Relaxed structures from a DFT study of gaseous WS; name: tungsten monosulfide

They can include metastable forms and fragments. An ion may have rearranged or come apart. Learned potentials proposed many of the starting structures.

The neutral form of WS (1 S and 1 W atoms, triplet), relaxed in ωB97X-D3(BJ):
2
pbc="F F F"
W 0.99 0.133 0.232
S -0.99 -0.133 -0.232

The cation of WS (1 S and 1 W atoms, charge +1, quartet), relaxed in ωB97X-D3(BJ):
2
pbc="F F F"
W 0.98 0.155 0.225
S -0.98 -0.155 -0.225

The anion of WS (1 S and 1 W atoms, charge -1, quartet), relaxed in ωB97X-D3(BJ):
2
pbc="F F F"
W 1.049 0.123 0.2
S -1.049 -0.123 -0.2
